Relaxed structures: amorphous SiO2/HfO2 with an oxide layer of 50% Ho and 50% Mo

Each slab has the added oxide between SiO2 below and HfO2 above. Learned potentials melted, quenched and relaxed it. DFT then relaxed only its middle, for up to 12 steps.

A slab (Hf24Ho4Mo4O114Si24), relaxed in r2SCAN:
170
Lattice="10.5 0 0 0 10.5 0 0 0 30" pbc="T T F"
O 0.204 5.249 5.188
O 2.096 7.242 5.322
O 9.776 2.42 5.443
O 10 7.893 5.544
O 7.37 8.236 5.527
O 7.091 1.838 5.589
O 4.869 7.239 5.657
O 8.949 10.359 5.652
Si 0.604 6.722 5.809
Si 10.411 3.842 6.025
Si 8.625 1.405 6.075
Si 8.78 8.806 6.125
O 4.255 3.054 6.193
Si 3.409 7.758 6.166
O 3.461 9.398 6.191
Si 6.324 7.329 6.379
Si 5.748 2.313 6.476
O 1.421 3.504 6.608
O 7.015 5.874 6.568
O 9.135 4.276 6.938
O 5.224 0.851 6.997
Si 2.862 2.906 7.115
Si 3.783 0.12 7.222
O 2.651 1.291 7.184
O 6.499 3.457 7.348
Si 7.624 4.631 7.392
O 0.657 6.54 7.426
O 3.221 7.095 7.644
O 8.755 1.414 7.718
O 6.136 8.044 7.843
O 8.639 8.682 7.774
Si 1.826 6.92 8.468
O 3.176 3.6 8.573
Si 7.291 8.768 8.733
O 3.758 9.966 8.683
O 7.843 4.937 8.956
O 7.026 10.352 8.981
Si 8.078 1.064 9.167
O 1.705 8.337 9.278
O 1.805 5.701 9.486
O 7.354 2.43 9.6
Si 2.346 4.231 9.792
Si 3.135 9.005 9.8
O 7.599 8.006 10.146
O 1.123 3.243 10.16
Si 7.743 3.881 10.187
O 4.079 7.788 10.203
O 8.919 0.636 10.513
O 9.166 3.873 10.96
O 3.244 4.553 11.143
O 3.014 10.002 11.073
O 6.574 4.137 11.304
Si 0.124 3.417 11.447
Si 7.471 8.114 11.787
Ho 4.389 6.69 11.882
Si 8.237 0.484 12.021
O 7.249 9.704 12.052
O 0.126 2.054 12.267
O 0.803 4.656 12.301
O 7.449 1.849 12.371
O 6.289 7.243 12.377
Si 6.508 3.133 12.614
Si 2.396 4.498 12.604
Si 2.775 9.816 12.65
O 8.796 7.554 12.663
O 1.192 10.049 12.825
O 5.028 2.564 12.871
O 2.533 2.966 13.043
O 9.275 0.177 13.214
O 3.31 8.364 13.164
Si 0.267 0.804 13.316
O 3.12 5.673 13.402
O 3.52 0.494 13.53
Si 3.726 2.095 13.667
O 6.914 4.026 13.871
Mo 9.399 6.91 14.33
O 0.623 7.186 14.466
O 0.829 1.248 14.721
O 9.109 5.206 14.761
Ho 2.757 7.324 15.037
O 3.595 2.403 15.257
O 8.947 2.294 15.451
O 2.002 4.798 15.559
Hf 7.644 3.874 15.659
O 8.706 7.691 15.683
O 6.236 2.313 15.871
O 4.88 4.714 16.003
Ho 2.242 0.779 16.225
O 2.369 9.102 16.215
Mo 3.274 4.057 16.453
O 4.377 7.486 16.712
O 4.542 10.498 16.723
O 7.221 5.436 16.873
O 10.337 10.481 16.87
Mo 6.003 1 17.031
Mo 9.712 1.659 16.966
O 7.46 0.109 17.05
O 0.663 2.577 17.06
O 3.081 2.689 17.707
Hf 5.388 6.016 17.707
O 8.316 2.854 17.764
O 3.21 5.338 17.781
Hf 3.5 8.876 17.939
Ho 8.706 6.515 18.196
O 2.208 0.26 18.461
O 5.768 1.785 18.636
O 0.351 5.223 18.822
O 6.652 7.25 18.791
O 1.787 8.055 18.753
O 9.433 8.347 18.787
Hf 0.364 9.595 18.883
O 10.083 1.168 18.985
O 5.728 4.431 19.05
Hf 2.015 6.106 19.439
O 4.06 7.035 19.414
O 4.774 9.637 19.375
Hf 2.206 2.121 19.483
Hf 7.408 3.194 19.553
O 8.416 5.028 19.78
O 7.574 1.028 20.119
O 2.895 4.297 20.092
Hf 5.624 7.88 20.393
Hf 5.527 0.735 20.522
O 3.704 1.687 20.502
Hf 10.158 4.497 20.691
Hf 4.739 4.386 20.797
O 0.36 10.018 20.833
Hf 9.442 1.063 20.876
O 0.804 2.682 20.947
O 8.813 2.974 21.02
O 6.012 2.818 21.154
O 1.008 6.023 21.188
O 5.845 6.057 21.243
O 6.326 9.554 21.299
O 4.888 0.918 22.858
O 10.14 0.919 22.857
O 4.888 4.418 22.86
O 10.139 4.417 22.854
O 4.889 7.917 22.856
O 10.138 7.923 22.856
O 2.166 7.923 23.048
O 2.168 0.922 23.051
O 7.418 0.915 23.057
O 2.167 4.421 23.053
O 7.415 4.414 23.053
O 7.416 7.919 23.055
Hf 1.053 2.671 23.339
Hf 6.302 2.665 23.343
Hf 1.053 6.172 23.337
Hf 6.303 6.166 23.341
Hf 1.05 9.672 23.337
Hf 6.302 9.667 23.342
Hf 3.636 0.919 24.443
Hf 8.89 0.917 24.445
Hf 3.639 4.42 24.444
Hf 8.89 4.416 24.44
Hf 3.636 7.92 24.44
Hf 8.889 7.92 24.442
O 4.933 2.667 24.816
O 10.184 2.671 24.813
O 4.935 6.171 24.816
O 10.185 6.171 24.81
O 4.927 9.667 24.81
O 10.181 9.672 24.812
O 2.491 2.671 24.868
O 7.743 2.668 24.87
O 2.493 6.172 24.863
O 7.745 6.166 24.865
O 2.486 9.671 24.867
O 7.738 9.668 24.875

A slab (Hf24Ho4Mo4O114Si24), relaxed in r2SCAN:
170
Lattice="10.5 0 0 0 10.5 0 0 0 30" pbc="T T F"
O 7.592 0.254 5.263
O 5.003 0.852 5.254
O 8.409 8.034 5.268
O 2.281 0.068 5.54
O 10.147 10.115 5.489
O 7.334 5.437 5.641
O 4.732 4.597 5.703
O 6.743 2.852 5.809
Si 8.635 9.6 5.791
Si 6.46 1.243 5.923
O 3.147 2.494 6.007
O 2.041 4.934 5.977
Si 3.574 0.929 6.052
O 9.927 5.965 6.073
Si 8.407 6.592 6.099
Si 6.264 4.363 6.258
Si 3.355 4.049 6.391
Si 0.918 10.482 6.438
Si 0.693 5.272 6.844
O 0.814 1.424 7.16
O 8.428 9.501 7.4
O 3.861 0.274 7.527
O 6.341 0.931 7.516
O 0.218 3.897 7.509
O 7.872 6.981 7.591
O 0.94 9.397 7.642
O 5.873 8.886 7.707
O 6.105 4.55 7.89
O 3.555 4.084 8.017
O 1.153 6.205 8.072
Si 7.405 8.448 8.095
Si 5.293 10.36 8.168
Si 0.314 2.493 8.25
O 9.287 2.164 8.643
Si 4.897 4.13 8.931
Si 0.9 9.293 9.236
O 1.405 2.639 9.433
Si 1.249 6.516 9.649
O 9.907 8.867 9.567
O 7.41 8.412 9.702
O 5.232 2.818 9.783
O 1.757 8.057 9.761
O 5.27 10.301 9.767
O 1.347 0.122 10.026
O 4.841 5.293 10.085
Si 8.896 1.602 10.223
O 10.298 6.189 10.294
O 4.384 7.82 10.293
O 2.424 5.816 10.519
Si 8.655 8.975 10.553
O 8.469 0.084 10.657
Si 1.254 1.602 10.656
O 7.618 2.424 10.72
Si 3.922 6.374 10.882
Si 4.91 9.213 10.94
O 10.227 1.857 11.164
Si 6.094 2.688 11.156
O 2.445 1.843 11.736
O 3.638 9.966 11.679
Si 9.678 6.471 11.779
O 8.926 7.955 11.792
O 5.234 1.591 11.969
O 8.609 5.263 12.08
O 5.981 8.965 12.097
Si 3.771 0.958 12.243
O 6.249 3.963 12.152
O 3.953 6.563 12.53
O 0.369 6.423 12.815
Si 7.36 4.799 12.984
Ho 5.525 7.664 13.727
O 3.554 1.031 13.822
O 6.72 6.014 13.758
O 0.415 2.887 13.852
Ho 2.067 6.292 13.931
O 7.891 3.744 14.212
O 1.896 8.531 14.2
O 3.038 4.275 14.288
Hf 2.406 2.431 14.566
O 10.16 5.355 15.141
Mo 10.161 3.663 15.267
O 1.522 0.74 15.475
O 6.702 1.731 15.593
Mo 2.107 9.548 15.617
Si 7.322 3.237 15.674
O 4.78 6.98 15.69
O 9.033 0.006 15.755
O 3.932 2.489 16.017
O 6.558 9.149 16.025
O 3.817 9.453 15.958
Ho 4.153 4.95 16.143
O 2.169 5.975 16.22
O 1.067 3.403 16.321
Mo 7.468 0.177 16.355
O 8.778 3.064 16.42
O 6.387 4.223 16.539
O 1.215 8.811 16.96
Hf 5.148 8.145 17.327
Mo 3.908 2.031 17.775
Hf 1.458 5.071 17.849
O 3.207 4.06 17.95
O 4.589 0.399 17.998
O 7.551 0.372 18.073
O 2.322 1.683 18.344
O 5.186 6.237 18.276
O 3.58 8.494 18.369
O 0.149 6.555 18.469
Hf 6.748 4.921 18.586
O 8.062 6.258 18.788
Hf 1.626 8.012 18.838
O 5.06 2.777 18.986
O 0.477 3.737 19.133
O 2.558 6.252 19.145
O 6.057 8.87 19.127
O 7.702 3.166 19.222
O 2.03 9.883 19.621
O 9.475 10.023 19.574
Hf 4.167 9.903 19.945
Hf 7.558 9.879 20.123
Hf 9.51 2.942 20.222
Hf 4.269 6.168 20.247
Hf 9.448 6.642 20.18
Ho 2.252 2.835 20.326
O 5.851 0.606 20.445
O 5.912 4.776 20.392
Hf 6.338 2.528 20.619
O 0.495 8 20.562
O 0.429 1.615 20.785
Hf 0.486 10.102 20.798
O 3.404 1.119 20.948
O 3.841 8.097 20.922
O 8.313 8.135 20.946
O 8.194 1.395 20.953
O 3.311 4.629 20.988
O 9.123 4.752 20.969
O 1.899 2.933 22.565
O 7.148 2.936 22.576
O 1.896 6.437 22.569
O 7.143 6.438 22.582
O 1.895 9.928 22.565
O 7.142 9.931 22.578
O 4.428 2.932 22.766
O 9.675 2.934 22.77
O 4.426 6.432 22.763
O 9.672 6.434 22.77
O 4.423 9.929 22.771
O 9.671 9.929 22.774
Hf 3.314 1.18 23.048
Hf 3.312 4.681 23.048
Hf 8.562 1.181 23.06
Hf 8.56 4.682 23.063
Hf 3.309 8.18 23.051
Hf 8.556 8.182 23.064
Hf 0.652 2.93 24.154
Hf 5.897 2.93 24.16
Hf 0.647 6.43 24.156
Hf 5.892 6.431 24.163
Hf 0.651 9.928 24.155
Hf 5.896 9.929 24.163
O 1.945 1.178 24.519
O 7.192 1.183 24.531
O 1.946 4.677 24.522
O 7.192 4.678 24.537
O 1.946 8.183 24.529
O 7.192 8.186 24.543
O 4.75 1.182 24.582
O 10.005 1.182 24.583
O 4.749 4.684 24.58
O 10.005 4.684 24.584
O 4.749 8.178 24.582
O 10.003 8.178 24.587

A slab (Hf24Ho4Mo4O114Si24), relaxed in r2SCAN:
170
Lattice="10.5 0 0 0 10.5 0 0 0 30" pbc="T T F"
O 1.678 7.81 5.118
O 2.26 10.498 5.351
O 1.025 2.388 5.56
O 1.518 5.007 5.615
O 9.948 6.637 5.583
O 4.038 8.484 5.77
O 7.526 5.428 5.889
Si 1.042 6.544 5.899
Si 2.509 8.99 5.876
Si 2.102 1.363 6.226
O 3.497 2.172 6.216
O 5.747 3.474 6.29
Si 0.705 3.779 6.335
O 9.637 4.157 6.309
O 5.216 6.1 6.25
O 5.687 0.768 6.376
Si 9.001 5.64 6.437
Si 6.244 4.941 6.736
Si 4.978 2.168 6.83
Si 4.938 7.596 6.778
O 6.199 8.6 7.05
O 2.074 9.091 7.428
O 1.365 6.654 7.498
Si 6.011 10.142 7.517
O 1.629 1.094 7.774
O 0.963 3.523 7.937
O 8.922 6.267 7.929
O 4.189 7.248 8.146
O 7.383 0.137 8.185
O 9.574 1.588 8.234
O 6.573 4.87 8.343
Si 1.471 7.997 8.424
O 4.911 2.234 8.473
O 4.709 10.22 8.543
Si 0.591 2.062 8.578
O 10.448 8.305 8.851
Si 8.236 1.189 9.053
Si 9.172 7.327 9.148
O 7.379 2.528 9.191
Si 4.585 1.01 9.519
O 7.783 8.142 9.474
Si 6.769 3.928 9.658
Si 3.956 7.404 9.717
O 2.403 7.899 9.757
O 3.183 0.947 10.238
O 0.836 1.968 10.186
O 5.154 8.331 10.323
O 8.69 0.633 10.491
O 4.146 6.027 10.452
O 5.484 3.818 10.618
O 7.941 4.518 10.598
O 9.47 6.548 10.572
O 5.669 0.919 10.717
Si 6.714 8.159 10.715
O 2.817 3.818 10.813
Si 1.918 1.143 11.182
Si 4.148 4.58 11.154
Si 8.268 5.834 11.441
O 6.959 6.78 11.521
O 1.391 10.163 11.589
O 6.982 9.37 11.746
Si 8.838 1.17 12.005
Ho 1.04 3.76 12.021
Si 6.201 0.253 12.077
O 9.469 2.631 12.196
O 1.94 1.957 12.551
O 7.33 1.267 12.682
O 1.917 5.818 12.673
O 4.339 4.885 12.781
O 9.638 0.096 12.882
O 8.777 5.483 12.921
Si 0.559 9.835 12.942
O 0.37 8.306 13.144
O 5.024 10.405 13.148
O 3.923 7.461 13.424
Si 3.301 5.916 13.507
Ho 0.137 6.37 13.787
Ho 8.805 3.481 14.084
O 0.26 4.192 14.063
Mo 4.744 8.897 14.276
O 1.309 10.425 14.348
O 6.229 8.392 14.891
O 2.989 5.635 15.07
O 9.877 1.795 15.243
O 6.806 2.737 15.37
Mo 0.977 1.238 15.577
O 3.822 9.389 15.608
O 2.114 2.584 15.71
O 9.932 6.86 15.789
O 9.001 4.256 16.241
Ho 2.619 4.454 16.73
Mo 5.919 2.809 16.858
O 4.863 4.213 16.913
Mo 9.476 5.715 17.027
O 0.916 0.639 17.231
O 4.826 1.434 17.176
O 0.868 5.59 17.537
O 7.92 6.459 17.479
O 6.979 2.68 18.321
O 2.638 2.378 18.923
O 2.948 5.073 19.044
O 9.768 2.35 19.088
O 9.435 5.052 19.066
O 2.716 10.33 19.128
O 6.244 0.175 19.196
Hf 4.293 1.045 19.2
O 9.805 7.512 19.172
O 2.786 7.575 19.153
O 6.125 7.745 19.172
O 9.652 10.347 19.165
Hf 0.944 1.141 19.339
O 6.181 5.226 19.289
Hf 8.091 1.154 19.448
Hf 1.082 6.471 19.428
Hf 7.871 6.526 19.523
Hf 4.522 6.513 19.618
O 4.657 2.662 20.42
Hf 2.768 3.728 20.547
Hf 9.735 3.762 20.595
Hf 6.207 9.167 20.643
Hf 6.277 3.872 20.716
Hf 2.725 9.026 20.68
Hf 9.761 8.992 20.651
O 1.018 2.66 20.825
O 7.916 2.654 20.814
O 1.019 7.918 20.948
O 7.955 8.005 20.907
O 1 5.16 20.974
O 4.477 7.924 21.046
O 0.973 10.45 21.06
O 4.44 10.466 21.051
O 7.976 10.483 21.124
O 4.447 5.15 21.169
O 7.986 5.198 21.158
O 2.726 4.048 22.779
O 6.228 4.048 22.78
O 9.728 4.05 22.782
O 2.728 9.298 22.768
O 6.225 9.3 22.769
O 9.728 9.303 22.767
O 2.727 1.324 22.963
O 6.227 1.325 22.966
O 9.727 1.329 22.964
O 2.728 6.572 22.974
O 6.228 6.572 22.972
O 9.728 6.575 22.962
Hf 4.476 0.208 23.248
Hf 7.977 0.211 23.249
Hf 0.976 0.21 23.25
Hf 0.977 5.457 23.263
Hf 4.477 5.458 23.264
Hf 7.978 5.457 23.264
Hf 9.728 8.045 24.349
Hf 2.727 2.79 24.358
Hf 6.227 2.79 24.361
Hf 9.728 2.791 24.362
Hf 2.728 8.046 24.355
Hf 6.228 8.047 24.355
O 0.978 4.084 24.735
O 4.476 4.083 24.733
O 7.976 4.083 24.737
O 0.976 9.336 24.721
O 4.475 9.337 24.722
O 7.974 9.336 24.718
O 0.977 1.641 24.781
O 4.476 1.641 24.779
O 7.977 1.641 24.783
O 0.973 6.896 24.785
O 4.478 6.897 24.787
O 7.981 6.897 24.784

A slab (Hf24Ho4Mo4O114Si24), relaxed in r2SCAN:
170
Lattice="10.5 0 0 0 10.5 0 0 0 30" pbc="T T F"
O 5.72 2.302 5.243
O 0.426 2.668 5.178
O 3.056 2.138 5.301
O 8.345 2.953 5.331
O 6.562 4.777 5.809
Si 6.883 3.196 5.939
Si 9.728 3.36 6.039
Si 4.426 1.811 6.091
Si 1.737 2.535 6.134
O 4.343 6.039 6.133
O 10.031 4.957 6.164
O 3.531 8.483 6.212
O 1.696 6.511 6.312
O 4.562 0.267 6.468
Si 3.181 6.99 6.713
O 1.871 3.975 6.903
Si 5.746 5.693 6.858
Si 0.891 5.282 7.004
O 1.403 1.349 7.21
O 6.633 6.939 7.346
Si 4.098 9.515 7.335
O 4.299 2.592 7.515
O 6.863 2.815 7.533
O 9.836 2.84 7.593
O 9.449 0.381 8.068
Si 0.095 1.511 8.166
O 5.412 4.876 8.219
O 5.341 8.984 8.224
Si 5.512 3.273 8.334
O 3.284 7.019 8.348
O 7.892 8.933 8.396
O 0.522 5.616 8.543
O 2.936 9.624 8.486
Si 6.588 8.017 8.55
Si 8.388 10.273 9.149
Si 2.71 8.211 9.299
O 7.054 0.682 9.366
O 0.597 1.751 9.664
O 1.156 7.901 9.686
O 5.593 2.799 9.865
Si 0.365 6.47 9.895
O 6.664 7.287 9.982
O 9.269 6.652 10.156
Si 6.272 1.452 10.518
O 3.7 8.171 10.557
O 7.313 4.824 10.697
O 8.955 10.188 10.684
Si 7.786 6.427 10.787
Si 1.235 1.923 11.124
O 2.851 2.072 11.084
O 1.088 5.705 11.117
O 5.03 0.635 11.155
O 4.725 4.94 11.254
O 7.183 2.17 11.671
O 0.566 3.208 11.824
O 0.874 0.582 11.941
Mo 6.247 4.046 12.021
Si 3.991 1.509 12.104
Si 3.607 8.212 12.145
O 7.733 6.757 12.334
Si 8.883 10.027 12.322
Si 1.032 4.664 12.384
O 2.201 8.855 12.511
O 7.408 9.446 12.638
O 5.01 2.673 12.666
Si 3.945 5.27 12.66
O 10.078 8.98 12.681
O 3.557 6.791 12.847
O 4.851 8.995 12.752
O 2.58 4.46 12.915
Si 0.987 9.782 12.877
O 7.514 4.065 13.305
O 3.377 0.824 13.38
O 9.054 0.75 13.438
O 5.291 4.954 13.537
O 0.033 5.222 13.484
Si 6.145 9.326 13.621
Ho 8.686 5.99 14.01
Ho 7.232 1.886 14.072
O 1.114 10.192 14.438
O 5.931 0.183 14.454
O 6.232 8.099 14.739
O 1.13 2.701 15.125
Ho 3.266 0.011 15.294
Hf 10.489 1.186 15.276
O 3.512 8.176 15.348
O 9.143 7.671 15.441
O 8.857 2.423 15.571
O 7.876 5.04 15.824
O 6.444 2.521 16.18
Mo 5.036 7.932 16.174
O 9.362 10.197 16.545
O 4.117 1.546 16.558
O 1.513 0.755 16.731
Ho 2.432 2.935 16.808
Mo 7.959 3.608 16.798
O 5.862 6.425 16.757
Mo 9.641 8.427 16.929
O 5.307 9.525 16.865
O 0.781 7.569 17.142
Hf 5.78 1.146 17.636
O 9.3 3.936 17.876
O 1.153 4.395 17.858
O 3.75 7.201 17.924
O 8.463 7.925 18.143
O 7.712 1.995 18.18
O 6.772 4.349 18.25
O 3.652 4.601 18.349
Hf 1.837 6.201 18.279
O 3.383 9.897 18.458
Hf 5.316 5.683 18.557
O 0.045 9.562 18.642
O 7.045 10.181 18.626
Hf 1.689 0.384 18.724
O 2.636 2.108 18.933
Hf 8.929 0.592 19.065
O 0.08 1.843 19.116
O 5.321 2.124 19.331
O 0.055 6.273 19.417
Hf 0.037 3.906 19.599
O 5.619 7.299 19.7
Hf 3.736 8.551 19.815
Hf 7.151 3.102 20.012
Hf 3.651 3.343 20.032
O 2.173 7.271 19.983
Hf 6.969 8.75 19.981
Hf 0.263 8.152 20.132
O 1.875 4.338 20.486
O 8.744 4.342 20.463
O 5.37 4.499 20.467
O 8.881 9.366 20.487
O 1.801 9.694 20.506
O 8.332 1.579 20.573
O 5.307 9.693 20.554
O 0.061 8.461 22.146
O 3.563 8.462 22.146
O 7.067 8.457 22.148
O 0.062 3.21 22.156
O 3.564 3.21 22.153
O 7.071 3.207 22.157
O 0.061 0.488 22.34
O 3.566 0.488 22.342
O 7.065 0.485 22.338
O 0.06 5.735 22.348
O 3.561 5.734 22.35
O 7.064 5.734 22.349
Hf 1.809 4.62 22.639
Hf 5.312 4.622 22.64
Hf 8.812 4.617 22.643
Hf 1.811 9.873 22.626
Hf 5.314 9.871 22.63
Hf 8.813 9.867 22.626
Hf 7.065 1.95 23.735
Hf 0.061 1.953 23.736
Hf 3.564 1.956 23.735
Hf 0.06 7.209 23.732
Hf 3.56 7.21 23.733
Hf 7.063 7.207 23.735
O 1.814 3.247 24.11
O 5.311 3.248 24.11
O 8.813 3.244 24.118
O 1.809 8.501 24.099
O 5.308 8.502 24.105
O 8.812 8.499 24.104
O 1.812 0.806 24.155
O 5.317 0.806 24.158
O 8.811 0.801 24.156
O 1.809 6.06 24.163
O 5.312 6.062 24.162
O 8.81 6.058 24.166

A slab (Hf24Ho4Mo4O114Si24), relaxed in r2SCAN:
170
Lattice="10.5 0 0 0 10.5 0 0 0 30" pbc="T T F"
O 8.34 2.939 5.121
O 9.342 5.638 5.361
O 2.795 9.296 5.551
O 4.373 0.968 5.709
O 0.444 3.66 5.719
O 0.24 7.899 5.685
Si 9.357 4.074 5.807
O 2.63 5.498 5.826
O 7.881 7.636 6.082
O 5.598 9.187 6.131
O 5.832 3.13 6.25
Si 9.432 7.019 6.228
O 2.979 3.093 6.326
Si 4.148 9.952 6.257
O 5.072 6.774 6.419
Si 1.552 8.604 6.424
Si 7.42 2.819 6.529
Si 1.805 4.212 6.451
Si 4.413 2.364 6.558
Si 6.339 7.835 6.696
Si 3.541 6.37 6.874
O 8.438 3.956 7.205
O 2.469 7.542 7.289
O 0.802 9.751 7.288
O 7.462 1.465 7.463
O 9.897 6.681 7.769
O 3.784 10.035 7.849
O 1.189 4.68 7.908
O 4.423 2.023 8.146
O 3.766 5.393 8.149
O 6.7 7.83 8.273
Si 0.62 0.262 8.527
O 9.77 1.144 8.514
O 1.883 1.278 8.527
Si 3.447 0.871 8.711
Si 0.252 5.694 8.769
Si 8.202 1.289 8.917
O 8.027 6.038 9.64
O 1.024 6.839 9.608
Si 6.69 6.902 9.578
Si 4.044 5.469 9.738
O 7.814 2.609 9.771
O 5.612 5.756 9.762
O 0.774 9.833 9.816
O 7.999 0.058 10.016
O 10.09 4.862 10.009
O 3.845 0.57 10.248
O 3.795 4.03 10.425
O 3.343 6.677 10.567
Si 8.864 5.467 10.889
O 6.602 7.856 10.869
Si 1.785 6.889 11.025
Si 7.516 2.874 11.348
Si 0.932 9.792 11.411
Si 8.434 0.076 11.617
O 5.969 3.103 11.635
O 8.295 4.235 11.769
O 1.479 8.313 11.751
Si 3.552 0.647 11.852
Si 4.431 3.534 11.855
O 8.815 6.788 11.926
O 9.981 10.263 11.937
O 1.974 0.319 12.056
O 1.349 5.773 12.074
O 8.039 1.555 12.163
Si 7.544 7.796 12.164
O 3.633 2.204 12.326
O 7.742 9.374 12.489
O 4.507 10.217 12.736
O 4.143 4.642 12.961
O 6.642 7.284 13.438
Ho 2.194 4.828 13.676
Ho 5.144 9.174 14.438
O 10.417 4.826 14.471
O 1.747 2.922 14.783
O 6.411 4.829 14.837
Si 6.722 6.37 14.821
O 2.931 8.806 14.852
O 0.304 7.726 15.094
O 8.276 6.56 15.434
O 6.551 10.472 15.415
O 2.53 6.099 15.483
O 5.755 7.317 15.706
Mo 1.875 7.718 15.742
Mo 9.537 5.285 15.864
O 3.26 0.863 16.046
Mo 2.61 2.54 16.232
O 3.979 3.601 16.404
O 8.583 3.936 16.38
Ho 6.307 3.751 16.686
O 8.778 0.772 16.813
Mo 7.246 0.125 17.067
O 4.713 9.104 17.107
O 0.209 5.591 17.212
O 1.835 8.528 17.447
O 7.478 8.855 17.446
O 6.105 1.655 17.463
O 1.517 2.444 17.627
Hf 3.199 10.155 17.63
O 6.106 5.59 17.718
Hf 5.88 7.614 17.794
O 1.821 0.12 19.072
O 4.293 0.397 19.148
O 4.359 6.974 19.13
O 9.704 3.492 19.225
O 6.966 3.573 19.191
O 9.531 7.005 19.204
O 7.113 0.173 19.254
Hf 0.258 5.342 19.316
O 9.866 0.279 19.362
O 4.503 3.538 19.353
Ho 0.454 8.766 19.417
Hf 5.836 1.804 19.577
Hf 0.586 1.928 19.559
Hf 5.714 5.28 19.697
O 6.78 7.268 19.672
O 1.618 6.697 19.812
O 1.635 3.943 19.852
Hf 3.138 0.051 20.838
Hf 8.473 0.258 20.753
Hf 8.345 3.566 20.767
Hf 8.351 6.976 20.799
Hf 3.271 7.295 20.797
Hf 3.22 3.447 20.873
O 1.972 1.76 21.021
O 1.935 8.913 20.971
O 7.204 1.885 21.109
O 7.155 5.235 21.124
O 9.72 5.319 21.198
O 9.292 8.847 21.181
O 4.507 1.793 21.305
O 9.745 1.909 21.28
O 4.206 5.363 21.263
O 4.441 8.921 21.322
O 8.504 0.108 22.946
O 8.505 3.607 22.946
O 8.506 7.107 22.945
O 3.253 0.109 22.956
O 3.253 3.607 22.955
O 3.255 7.106 22.957
O 0.531 0.102 23.147
O 0.532 3.604 23.146
O 0.533 7.104 23.144
O 5.78 7.102 23.149
O 5.779 0.103 23.151
O 5.779 3.603 23.151
Hf 4.666 1.853 23.443
Hf 9.918 1.853 23.431
Hf 4.666 5.352 23.442
Hf 9.918 5.354 23.43
Hf 4.668 8.852 23.441
Hf 9.919 8.853 23.43
Hf 2.001 0.102 24.539
Hf 7.255 0.102 24.533
Hf 2.001 3.602 24.538
Hf 7.255 3.602 24.533
Hf 2.001 7.102 24.538
Hf 7.255 7.102 24.532
O 3.296 1.856 24.915
O 8.548 1.855 24.903
O 3.295 5.353 24.914
O 8.548 5.355 24.901
O 3.296 8.855 24.912
O 8.547 8.854 24.9
O 0.855 1.853 24.959
O 6.109 1.852 24.964
O 0.854 5.354 24.96
O 6.108 5.353 24.963
O 0.854 8.852 24.96
O 6.108 8.852 24.964
